Relaxed structures from a DFT study of a regular O atom near the interface of amorphous HfO2 on amorphous In2O3

They can include metastable forms and reference structures, such as a clean host or a free molecule. Learned potentials proposed many of the starting structures, and made any amorphous part.

A reaction's end (HHf40In52O158, charge +1), relaxed in HSE06:
251
Lattice="11 0 0 0 11 0 0 0 26.2338" pbc="T T T"
O 10.867 9.475 0.02
O 9.531 7.146 0.296
Hf 7.734 8.091 0.256
O 5.787 9.441 0.295
O 0.028 4.515 0.378
Hf 5.579 5.49 0.364
O 3.881 6.437 0.522
In 9.832 0.225 0.648
O 1.031 0.825 0.59
In 1.802 5.668 0.589
O 7.736 0.84 0.739
O 2.731 3.661 0.993
O 2.747 9.688 1.111
In 5.736 0.333 1.412
In 0.771 2.887 1.431
In 4.235 8.287 1.391
O 3.791 1.273 1.613
O 6.514 7.101 1.617
O 8.642 9.316 1.699
O 9.898 1.959 1.926
In 10.731 8.311 1.922
In 7.946 2.86 2.057
O 5.591 4.596 2.131
O 1.514 7.216 2.062
In 2.11 0.152 2.463
O 6.127 2.01 2.635
In 4.211 3.066 2.712
O 1.006 4.735 2.89
O 8.314 4.744 2.927
O 0.226 10.139 3.066
O 1.357 1.95 3.298
O 5.645 10.215 3.264
In 6.603 5.901 3.442
O 4.2 7.589 3.369
In 7.483 9.232 3.377
In 10.165 5.32 3.624
In 2.358 6.46 3.789
O 10.085 7.427 3.762
In 10.28 1.483 3.96
O 8.249 2.07 4.134
O 3.498 4.52 4.164
O 7.221 7.568 4.454
O 2.663 10.586 4.522
In 6.342 0.987 4.591
O 4.37 2.031 4.662
In 1.595 3.614 4.654
O 10.457 3.441 4.815
In 4.204 9.079 4.855
In 0.782 9.594 5.035
O 7.893 10.486 4.956
O 2.227 8.058 5.283
O 6.427 5.013 5.414
In 8.304 3.578 5.605
O 1.298 5.594 5.559
In 8.98 7.509 5.647
O 10.699 0.474 5.695
O 9.224 5.481 5.657
In 4.796 3.747 5.819
In 3.204 0.894 6.144
O 5.069 10.707 6.177
O 6.686 2.393 6.26
O 1.825 2.549 6.422
O 10.352 8.91 6.458
O 4.621 7.945 6.627
In 8.986 10.552 6.677
In 10.777 4.945 6.978
In 2.618 6.751 6.983
In 6.013 6.366 7.141
O 4.177 5.239 7.214
O 7.588 7.864 7.161
In 0.335 1.595 7.531
O 4.205 2.378 7.469
O 9.643 3.137 7.46
O 1.884 10.928 7.633
In 5.988 1.395 7.914
In 5.694 9.367 7.874
O 1.557 5.027 8.134
O 7.392 10.776 8.081
O 10.051 6.426 8.28
O 10.118 0.126 8.392
O 1.655 7.706 8.539
In 2.966 3.637 8.551
O 7.271 5.156 8.613
In 0.396 9.324 8.58
O 4.7 10.983 9.029
In 8.266 7.187 9.062
O 5.948 7.694 9.095
O 1.505 2.191 9.366
In 8.715 3.544 9.368
In 2.666 0.384 9.621
O 6.603 2.386 9.643
In 0.664 6.097 9.673
O 9.573 8.875 9.663
In 8.616 10.82 9.985
O 10.443 4.406 10.051
O 4.048 4.237 10.165
In 6.037 4.485 10.186
O 1.383 9.989 10.428
O 9.315 1.835 10.624
In 5.579 0.827 10.896
O 6.668 10.022 10.857
In 0.367 2.906 11.093
In 5.671 8.02 11.147
O 7.929 7.323 11.156
O 7.818 4.273 11.331
O 3.574 7.45 11.262
O 3.609 1.163 11.357
O 0.466 7.163 11.422
O 1.682 4.735 11.564
O 5.733 5.923 11.714
In 9.696 8.287 11.769
In 1.996 8.611 11.849
In 3.656 5.438 11.942
O 9.044 10.302 12.031
In 8.276 2.591 12.429
O 6.741 1.183 12.529
O 0.965 1.609 12.727
In 7.651 5.906 12.723
O 10.239 3.694 12.885
In 0.219 5.527 12.913
In 3.047 2.263 13.055
O 4.447 3.733 13.117
O 5.821 8.682 13.182
O 0.181 9.065 13.25
In 7.2 10.246 13.194
In 10.488 0.012 13.307
O 9.496 6.808 13.368
O 3.108 9.118 13.533
O 9.264 1.571 14.005
O 7.19 3.464 14.187
O 1.622 3.932 14.233
O 3.955 6.121 14.165
O 3.649 1.052 14.634
Hf 0.125 2.683 14.579
O 6.709 6.005 14.574
O 8.711 9.311 14.632
O 0.757 6.418 14.74
Hf 4.508 8.124 14.695
Hf 5.407 4.318 14.802
In 2.242 10.476 14.802
O 0.506 0.591 15.116
Hf 10.406 8.025 15.07
O 6.872 0.342 15.189
Hf 2.434 5.513 15.494
Hf 7.937 2.2 15.609
O 1.168 8.861 15.636
O 9.681 3.624 15.657
O 6.16 8.421 15.837
O 3.604 3.87 15.93
O 3.841 9.772 16.06
Hf 4.933 0.614 16.207
O 9.182 6.506 16.237
O 5.907 2.599 16.284
O 3.328 7.203 16.349
Hf 7.119 6.825 16.451
Hf 8.084 10.053 16.454
O 9.142 0.804 16.572
O 0.911 2.502 16.608
O 5.697 5.343 16.718
O 10.005 9.265 16.834
Hf 9.388 4.746 17.275
Hf 2.19 8.554 17.303
Hf 0.074 0.841 17.366
O 1.841 5.101 17.403
O 8.056 3.219 17.469
Hf 2.603 3.145 17.643
O 6.218 10.701 17.562
O 3.693 1.151 17.678
O 7.836 8.363 17.743
O 1.454 10.469 17.803
Hf 6.269 3.974 18.002
O 0.637 7.458 18.094
O 7.652 5.592 18.257
O 4.417 3.484 18.558
H 3.7 6.281 18.619
O 10.653 4.497 18.758
Hf 9.919 8.595 18.786
O 8.543 10.351 18.782
O 10.091 1.581 19.032
O 1.52 1.698 18.971
O 2.989 9.069 19.127
Hf 6.657 9.57 19.091
O 5.846 7.736 19.227
Hf 2.859 0.139 19.347
Hf 1.201 5.819 19.356
O 3.252 6.476 19.453
O 2.181 3.933 19.636
O 8.997 7.235 19.915
Hf 0.255 2.933 20.138
O 6.135 4.429 20.118
O 10.531 9.873 20.228
O 4.912 10.16 20.216
Hf 7.124 6.373 20.258
Hf 8.986 0.552 20.419
Hf 4.162 3.541 20.543
Hf 4.163 8.087 20.53
O 3.861 1.547 20.637
O 7.207 1.72 20.606
O 0.487 7.381 20.613
O 7.29 10.178 21.024
O 0.301 4.876 21.161
O 1.928 10.749 21.23
O 9.617 2.429 21.346
O 8.461 5.078 21.253
O 5.471 6.848 21.478
Hf 5.692 0.629 21.592
Hf 0.848 9.065 21.712
Hf 7.446 3.445 21.819
Hf 9.904 6.492 21.842
O 3.248 4.644 21.941
O 1.158 2.438 21.958
O 2.788 8.077 21.988
O 7.833 7.505 22.059
O 5.392 2.761 22.178
O 9.364 0.07 22.374
O 10.026 8.477 22.636
O 4.245 10.938 22.791
Hf 2.469 1.031 22.867
Hf 8.086 9.509 22.889
Hf 1.357 4.409 22.989
O 6.424 4.816 23.074
O 0.726 6.439 23.127
Hf 10.228 1.744 23.296
Hf 6.418 6.826 23.394
O 6.788 0.297 23.469
O 8.214 2.76 23.514
Hf 4.441 4.372 23.616
O 6.149 8.856 23.601
O 3.014 2.792 23.82
O 1.149 9.014 23.817
O 0.823 0.582 23.859
O 9.333 6.212 23.928
O 4.522 6.425 23.929
O 10.794 3.608 23.965
Hf 2.595 7.283 23.979
O 2.519 5.193 24.466
Hf 5.012 10.272 24.579
Hf 10.476 7.84 24.702
O 8.568 8.946 24.798
O 3.139 0.43 24.919
O 3.497 8.902 24.907
O 9.358 1.078 25.017
Hf 7.445 1.753 25.118
In 9.455 4.662 25.31
O 6.874 6.542 25.395
O 5.029 3.876 25.501
O 5.508 1.095 25.588
O 1.267 7.296 25.583
Hf 1.759 10.096 25.562
In 3.586 2.243 25.895
O 7.897 3.542 26.18

A reaction's end (HHf40In52O158, charge +1), relaxed in HSE06:
251
Lattice="11 0 0 0 11 0 0 0 26.2338" pbc="T T T"
O 10.872 9.492 0.022
O 9.52 7.167 0.305
Hf 7.717 8.113 0.252
O 5.785 9.458 0.294
O 10.992 4.535 0.396
Hf 5.555 5.515 0.352
O 3.855 6.459 0.523
O 1.037 0.853 0.573
In 1.78 5.674 0.603
In 9.828 0.227 0.654
O 7.734 0.843 0.748
O 2.711 3.671 0.992
O 2.735 9.718 1.101
In 5.725 0.348 1.404
In 0.755 2.894 1.413
In 4.217 8.313 1.375
O 3.784 1.291 1.61
O 6.495 7.129 1.624
O 8.637 9.329 1.703
O 9.894 1.965 1.928
In 10.723 8.326 1.91
In 7.939 2.865 2.042
O 5.578 4.617 2.121
O 1.502 7.235 2.07
In 2.102 0.171 2.454
O 6.121 2.026 2.635
In 4.207 3.084 2.699
O 8.298 4.742 2.947
O 0.999 4.752 2.891
O 0.214 10.162 3.059
O 1.346 1.965 3.293
O 5.632 10.236 3.267
In 6.586 5.919 3.43
O 4.188 7.611 3.36
In 7.465 9.243 3.368
In 10.155 5.337 3.604
In 2.357 6.478 3.784
O 10.082 7.443 3.76
In 10.278 1.499 3.961
O 8.248 2.078 4.133
O 3.496 4.535 4.158
O 7.209 7.58 4.451
O 2.651 10.603 4.521
In 6.336 1.001 4.582
In 1.598 3.625 4.641
O 4.359 2.044 4.659
O 10.458 3.461 4.832
In 4.194 9.098 4.843
In 0.768 9.602 5.021
O 7.879 10.492 4.956
O 2.218 8.076 5.282
O 6.412 5.029 5.41
In 8.284 3.603 5.579
O 9.211 5.497 5.643
O 1.311 5.607 5.557
In 8.972 7.525 5.635
O 10.694 0.488 5.698
In 4.786 3.758 5.814
In 3.195 0.909 6.14
O 5.06 10.721 6.18
O 6.68 2.409 6.253
O 1.82 2.565 6.42
O 10.345 8.923 6.456
O 4.612 7.954 6.616
In 8.98 10.566 6.67
In 10.778 4.939 6.933
In 2.615 6.765 6.974
In 6.005 6.377 7.13
O 4.166 5.248 7.217
O 7.581 7.878 7.153
In 0.327 1.611 7.531
O 4.199 2.387 7.471
O 9.652 3.151 7.48
O 1.879 10.945 7.645
In 5.986 1.406 7.906
In 5.691 9.379 7.855
O 1.536 5.029 8.135
O 7.389 10.786 8.079
O 10.025 6.403 8.253
O 10.113 0.134 8.392
In 2.96 3.654 8.546
O 1.642 7.72 8.527
O 7.266 5.166 8.616
In 0.4 9.353 8.571
In 8.259 7.196 9.046
O 4.701 10.987 9.032
O 5.939 7.704 9.077
O 1.498 2.205 9.371
In 8.734 3.575 9.378
In 2.669 0.4 9.625
O 6.602 2.391 9.638
In 0.626 6.126 9.633
O 9.581 8.871 9.662
In 8.621 10.823 9.982
O 10.431 4.455 10.143
O 4.041 4.248 10.165
In 6.032 4.478 10.179
O 1.381 10.003 10.436
O 9.33 1.841 10.622
In 5.588 0.83 10.886
O 6.684 10.024 10.86
In 0.379 2.901 11.104
O 7.92 7.322 11.141
In 5.685 8.024 11.123
O 7.808 4.266 11.334
O 3.587 7.458 11.264
O 3.62 1.186 11.351
O 0.471 7.165 11.405
O 1.697 4.697 11.622
O 5.724 5.926 11.712
In 9.692 8.274 11.769
In 2.001 8.61 11.839
In 3.651 5.442 11.941
O 9.066 10.285 12.037
In 8.299 2.589 12.436
O 6.76 1.189 12.507
O 0.969 1.581 12.732
In 7.639 5.9 12.71
O 10.247 3.658 12.911
In 0.166 5.513 12.857
In 3.052 2.246 13.069
O 4.434 3.753 13.15
O 5.852 8.689 13.168
In 7.234 10.268 13.204
O 0.206 9.036 13.292
In 10.534 10.994 13.279
O 9.48 6.8 13.351
O 3.127 9.139 13.504
O 9.281 1.533 14.008
O 7.205 3.451 14.188
O 3.884 6.176 14.2
O 1.638 3.841 14.26
O 3.653 1.006 14.618
Hf 0.115 2.614 14.609
O 6.702 5.984 14.563
Hf 4.555 8.139 14.618
O 0.735 6.369 14.683
O 8.724 9.251 14.668
Hf 5.422 4.29 14.82
In 2.25 10.409 14.846
O 6.908 0.337 15.146
O 0.512 0.5 15.128
Hf 10.447 8.007 15.092
Hf 2.362 5.399 15.438
Hf 7.946 2.189 15.615
O 9.689 3.597 15.667
O 1.299 8.691 15.705
O 6.146 8.378 15.829
O 3.618 3.864 15.943
O 3.868 9.711 16.053
Hf 4.931 0.608 16.197
O 9.241 6.507 16.236
O 5.905 2.6 16.261
Hf 7.173 6.83 16.425
O 3.466 7.08 16.537
Hf 8.105 10.06 16.466
O 9.159 0.814 16.59
O 0.906 2.419 16.604
O 5.674 5.392 16.731
O 10.076 9.327 16.86
H 4.127 6.582 17.045
Hf 9.402 4.724 17.285
O 1.726 5.045 17.323
Hf 0.091 0.767 17.412
O 8.033 3.229 17.467
Hf 2.227 8.549 17.457
O 6.264 10.696 17.463
O 3.666 1.148 17.626
Hf 2.578 3.117 17.654
O 7.843 8.363 17.731
O 1.515 10.4 17.883
Hf 6.249 3.988 18.01
O 7.657 5.612 18.227
O 0.654 7.487 18.155
O 4.412 3.425 18.561
O 10.619 4.442 18.781
Hf 9.894 8.611 18.804
O 8.501 10.355 18.808
O 10.099 1.541 19.046
O 1.518 1.67 18.955
Hf 6.581 9.665 19.115
O 3.198 9.069 19.213
Hf 2.949 0.162 19.406
Hf 1.202 5.814 19.376
O 5.843 7.832 19.37
O 3.131 6.332 19.506
O 2.149 3.901 19.619
O 9.043 7.194 19.906
O 4.997 10.721 19.919
Hf 0.253 2.914 20.141
O 6.147 4.449 20.075
Hf 7.152 6.387 20.232
O 10.508 9.869 20.241
Hf 8.964 0.566 20.44
Hf 4.118 3.629 20.537
Hf 4.028 7.67 20.524
O 7.233 1.772 20.617
O 0.501 7.385 20.662
O 3.674 1.676 20.8
O 7.218 10.211 21.051
O 0.299 4.878 21.174
O 1.934 10.726 21.22
O 8.443 5.106 21.282
O 9.617 2.436 21.35
O 5.48 6.646 21.498
Hf 5.667 0.742 21.564
Hf 0.846 9.068 21.741
Hf 7.458 3.469 21.848
Hf 9.91 6.504 21.856
O 1.118 2.444 21.988
O 3.22 4.698 21.96
O 7.805 7.547 22.019
O 2.776 8.048 22.047
O 5.395 2.823 22.141
O 9.347 0.078 22.381
O 10.012 8.485 22.649
O 4.27 10.912 22.74
Hf 2.5 1.052 22.82
Hf 8.054 9.524 22.896
Hf 1.339 4.419 23.01
O 6.455 4.776 23.181
O 0.675 6.427 23.183
Hf 10.248 1.743 23.294
Hf 6.462 6.797 23.395
O 6.792 0.296 23.509
O 8.229 2.744 23.516
Hf 4.438 4.392 23.63
O 6.15 8.827 23.626
O 0.845 0.567 23.831
O 3.018 2.809 23.811
O 1.138 9.003 23.838
O 9.261 6.23 23.927
O 10.781 3.611 23.991
O 4.549 6.433 23.964
Hf 2.601 7.29 24.023
O 2.517 5.203 24.481
Hf 5.021 10.284 24.555
Hf 10.463 7.842 24.71
O 8.563 8.964 24.805
O 3.159 0.445 24.876
O 3.493 8.918 24.925
O 9.378 1.079 25.025
Hf 7.456 1.734 25.114
In 9.428 4.67 25.305
O 6.879 6.549 25.414
O 4.994 3.892 25.52
Hf 1.754 10.134 25.535
O 5.505 1.109 25.591
O 1.248 7.295 25.605
In 3.574 2.25 25.886
O 7.887 3.538 26.179
